Relaxed surfaces of AgNbO3 (Pmc21)

Miller indices refer to the conventional cell with roughly a = 7.8 Å, b = 5.6 Å, c = 5.6 Å. A slab's termination, or an adsorbate's site, needn't be the most stable one. Unless it was free, the lattice is the bulk crystal's, which may come from another functional.

A (210) slab (16 Ag, 16 Nb and 48 O atoms), relaxed in r2SCAN:
80
Lattice="5.627 0 0 0 13.644 0 0 0 28.8759" pbc="T T F"
O 5.369 8.657 7.217
Ag 5.448 6.641 7.376
O 0.016 11.493 7.466
O 5.586 4.631 7.572
Ag 1.432 12.924 8.16
Ag 4.211 12.855 8.267
Nb 0.138 9.903 8.426
O 2.813 0.623 8.964
O 1.902 9.588 9.061
Nb 0.257 3.94 9.208
O 2.051 3.392 9.393
O 4.666 2.596 9.551
O 4.497 9.713 9.819
O 0.143 12.45 10.224
Ag 3.035 5.309 10.287
Nb 2.976 1.79 10.377
O 5.611 5.144 10.611
Nb 2.866 8.781 10.587
O 3.96 7.279 10.941
O 1.236 7.709 10.871
O 1.297 1.245 11.224
O 4.121 0.815 11.532
Nb 0.2 13.331 11.769
O 3.033 3.387 11.916
Ag 0.154 10.117 11.903
Nb 0.118 6.674 12.093
O 2.768 9.792 12.091
Ag 0.018 3.121 12.168
O 1.69 12.371 12.558
O 4.543 12.014 12.734
O 1.561 5.766 12.861
O 4.354 5.556 13.149
O 5.558 8.075 13.32
Nb 2.959 4.249 13.573
Nb 3.01 11.386 13.646
Ag 2.963 0.963 13.661
Ag 2.966 7.766 13.68
O 0.176 0.757 13.805
O 1.25 3.357 14.19
O 1.281 10.339 14.376
O 4.095 3.025 14.452
O 4.063 10.006 14.638
O 2.989 12.607 15.024
Ag 0.152 5.597 15.148
Nb 0.196 1.977 15.182
Ag 0.149 12.401 15.167
Nb 0.146 9.114 15.255
O 2.745 5.289 15.508
O 1.54 7.808 15.679
O 4.375 7.598 15.967
O 1.729 1.349 16.094
O 4.503 0.993 16.27
O 5.582 3.572 16.738
Nb 2.932 6.69 16.736
Ag 2.831 10.243 16.66
Ag 2.967 3.246 16.926
O 0.219 9.976 16.912
Nb 3.014 0.032 17.06
O 1.307 12.549 17.297
O 4.111 12.119 17.604
O 1.146 6.084 17.888
O 4.049 5.655 17.957
Nb 0.053 4.583 18.242
O 2.798 8.219 18.217
Ag 0.222 8.054 18.541
Nb 0.162 11.574 18.451
O 2.956 0.913 18.604
O 1.683 3.65 19.009
O 1.853 10.768 19.277
O 4.864 9.972 19.435
Nb 3.07 9.423 19.621
O 4.715 3.775 19.767
O 0 12.741 19.865
Nb 2.951 3.461 20.402
Ag 1.397 0.509 20.562
Ag 4.246 0.44 20.668
O 2.773 8.732 21.256
O 2.83 1.87 21.362
Ag 2.634 6.722 21.453
O 2.555 4.706 21.611

A (210) slab (16 Ag, 16 Nb and 48 O atoms), relaxed in r2SCAN:
80
Lattice="5.627 0 0 0 13.644 0 0 0 27.5902" pbc="T T F"
O 3.343 2.418 6.92
O 2.895 9.397 6.902
Ag 4.285 10.873 7.259
Ag 4.863 3.78 7.353
Ag 2.669 5.331 8.114
O 5.532 12.265 8.052
O 0.367 5.255 8.233
Nb 2.683 8.583 8.501
Nb 2.805 1.912 8.583
O 1.129 1.065 8.673
O 3.9 7.172 8.705
O 0.913 7.977 8.71
O 4.04 0.773 9.345
Nb 0.157 13.227 9.549
O 2.72 3.456 9.625
Nb 0.046 6.356 9.692
Ag 5.591 9.982 9.66
O 2.939 9.759 9.925
O 1.651 12.33 10.292
O 1.594 5.856 10.642
O 4.489 11.999 10.625
O 4.395 5.371 10.739
O 5.417 7.948 11.182
O 0.129 0.737 11.465
Ag 2.94 0.826 11.498
Nb 2.872 4.325 11.519
Ag 2.951 7.671 11.505
Nb 2.96 11.245 11.473
O 1.173 3.36 11.921
O 3.985 2.936 12.134
O 1.19 10.264 12.087
O 3.975 9.973 12.494
Nb 0.147 2.021 12.797
Nb 0.116 8.87 12.797
Ag 0.105 5.558 12.935
Ag 0.09 12.368 12.907
O 2.838 12.516 12.865
O 2.788 5.307 13.11
O 1.569 7.842 13.502
O 1.606 1.273 13.763
O 4.42 7.492 13.772
O 4.382 0.923 14.033
O 5.601 3.459 14.425
Ag 2.918 3.207 14.6
Ag 2.903 10.041 14.628
Nb 2.961 6.745 14.738
O 0.024 9.893 14.67
Nb 2.93 13.539 14.738
O 1.162 12.436 15.041
O 1.172 5.83 15.401
O 4.004 12.146 15.448
O 3.987 5.406 15.614
Ag 0.138 1.095 16.03
Nb 0.059 4.44 16.016
Ag 0.127 7.939 16.037
O 2.943 8.029 16.07
Nb 0.147 11.165 16.061
O 2.604 0.817 16.353
O 1.581 3.394 16.796
O 4.408 2.909 16.893
O 1.675 10.411 16.91
O 4.464 10.08 17.243
O 0.126 12.65 17.61
Nb 2.86 2.409 17.843
O 5.533 5.309 17.91
Ag 2.777 12.428 17.875
Nb 2.97 9.183 17.986
O 1.226 7.992 18.19
O 3.727 0.789 18.824
O 1.086 1.594 18.83
O 3.942 7.701 18.862
Nb 5.496 0.183 19.034
Nb 5.618 6.854 18.952
O 3.18 3.511 19.302
Ag 5.482 3.435 19.42
O 2.719 10.144 19.483
Ag 2.05 4.986 20.182
Ag 1.471 11.537 20.276
O 0.53 6.348 20.615
O 0.082 13.012 20.633

A (110) slab (12 Ag, 12 Nb and 36 O atoms), relaxed in r2SCAN with the first 26 atoms held:
60
Lattice="5.627 0 0 0 9.6028 0 0 0 28.4253" pbc="T T F"
O 2.71 2.422 11.801
O 5.415 7.213 11.814
O 1.069 0.153 11.938
Ag 0 2.322 11.94
O 1.541 4.971 11.915
Ag 2.899 7.018 12.087
O 4.355 4.666 12.341
O 3.883 9.483 12.318
Nb 0.097 8.676 13.12
Nb 2.911 3.827 13.191
O 1.069 3.02 13.993
O 1.541 7.837 13.97
Ag 0.086 5.485 14.224
Ag 2.813 0.578 14.371
O 3.883 2.747 14.374
O 4.355 7.532 14.396
O 5.523 0.478 14.511
O 2.601 5.29 14.497
Nb 0.097 2.247 15.395
Nb 2.911 6.995 15.463
O 2.71 8.763 16.348
O 5.415 3.952 16.362
O 1.541 1.71 16.463
O 1.069 6.495 16.485
Ag 0 8.663 16.488
Ag 2.899 3.757 16.635
Ag 4.152 9.452 7.245
O 5.128 1.672 7.262
O 3.127 7.629 7.33
O 1.744 3.349 7.74
Nb 0.549 2.326 8.59
Ag 3.496 3.642 8.87
Nb 2.737 6.999 8.97
O 1.64 0.998 9.395
O 0.967 6.391 9.397
Ag 0.028 8.762 9.646
O 3.978 5.839 9.711
O 4.456 1.249 9.948
O 5.58 3.751 9.905
O 2.886 8.411 10.121
Nb 2.975 0.757 10.913
Nb 0.069 5.461 10.893
O 4.318 1.428 16.874
O 3.836 6.143 16.862
Nb 2.929 0.548 17.728
Nb 5.624 5.52 17.661
O 1.652 4.731 18.526
O 1.177 9.288 18.454
O 3.907 9.091 18.928
O 5.313 6.795 18.977
O 2.485 1.95 19.139
O 4.562 4.189 19.085
Ag 2.862 6.989 19.156
Nb 2.821 3.706 19.626
Ag 5.464 2.431 19.929
Nb 0.131 8.754 19.881
O 5.536 0.614 20.898
O 1.2 7.768 21.016
O 2.512 3.953 21.387
Ag 1.791 5.888 21.458

A (010) slab (8 Ag, 8 Nb and 24 O atoms), relaxed in r2SCAN with the first 16 atoms held:
40
Lattice="5.627 0 0 0 7.8037 0 0 0 25.448" pbc="T T F"
O 5.415 3.902 11.073
Nb 0.097 1.953 11.282
Nb 0.097 5.851 11.282
Ag 2.813 0 11.422
Ag 2.899 3.902 11.409
O 5.523 0 11.593
O 1.541 2.138 12.462
O 1.541 5.665 12.462
O 4.355 2.138 12.986
O 4.355 5.665 12.986
O 2.71 0 13.855
Ag 0 0 14.026
Ag 0.086 3.902 14.039
Nb 2.911 1.953 14.166
Nb 2.911 5.851 14.166
O 2.601 3.902 14.375
O 4.378 2.005 7.561
O 4.378 5.799 7.561
Ag 5.616 0 8.123
Ag 0.037 3.902 8.139
O 2.493 0 8.213
O 2.426 3.902 8.416
Nb 2.935 1.926 8.629
Nb 2.935 5.878 8.629
O 0.975 1.798 9.651
O 0.975 6.006 9.651
O 3.793 1.818 10.245
O 3.793 5.986 10.245
O 0.98 1.818 15.203
O 0.98 5.986 15.203
O 3.788 1.798 15.797
O 3.788 6.006 15.797
Nb 0.121 1.926 16.819
Nb 0.121 5.878 16.819
O 5.24 3.902 17.032
O 5.307 0 17.235
Ag 2.802 0 17.325
Ag 2.851 3.902 17.309
O 1.565 2.005 17.887
O 1.565 5.799 17.887

A (011) slab (12 Ag, 12 Nb and 36 O atoms), relaxed in r2SCAN with the first 20 atoms held:
60
Lattice="7.8037 0 0 0 7.9359 0 0 0 25.2236" pbc="T T F"
O 1.764 1.006 11.358
O 6.04 1.006 11.358
O 3.902 2.889 11.434
O 0 6.768 11.498
Nb 1.953 2.816 11.8
Nb 5.851 2.816 11.8
O 3.902 7.212 11.791
O 0 3.179 11.879
Nb 1.953 6.845 11.861
Nb 5.851 6.845 11.861
O 2.138 4.989 12.042
O 5.665 4.989 12.042
O 2.138 2.625 13.655
O 5.665 2.625 13.655
Ag 0 4.821 13.677
Ag 3.902 4.769 13.747
O 1.764 7.277 13.674
O 6.04 7.277 13.674
Ag 0 0.989 13.814
Ag 3.902 0.919 13.866
O 1.94 5.041 7.32
O 5.864 5.041 7.32
O 0 3.024 7.379
O 3.902 7.078 7.395
O 3.902 3.079 7.592
O 0 7.067 7.639
Nb 1.987 6.817 7.841
Nb 5.817 6.817 7.841
O 1.966 1.092 7.88
O 5.838 1.092 7.88
Nb 1.922 2.987 7.869
Nb 5.882 2.987 7.869
Ag 0 0.823 9.613
O 1.789 3.346 9.647
O 6.015 3.346 9.647
O 2.13 6.608 9.639
O 5.674 6.608 9.639
Ag 3.902 0.926 9.655
Ag 0 4.989 9.897
Ag 3.902 4.891 9.957
O 1.805 4.94 15.289
O 5.999 4.94 15.289
O 3.902 6.898 15.413
O 0 2.794 15.501
O 3.902 3.146 15.762
Nb 1.95 2.918 15.943
Nb 5.854 2.918 15.943
Nb 1.958 6.745 15.851
Nb 5.846 6.745 15.851
O 0 7.076 15.867
O 2.077 0.993 16.15
O 5.727 0.993 16.15
Ag 0 1 17.461
Ag 3.902 0.525 17.608
O 2.147 6.474 17.643
O 5.657 6.474 17.643
O 1.797 3.42 17.671
O 6.007 3.42 17.671
Ag 3.902 4.867 17.911
Ag 0 4.97 17.867
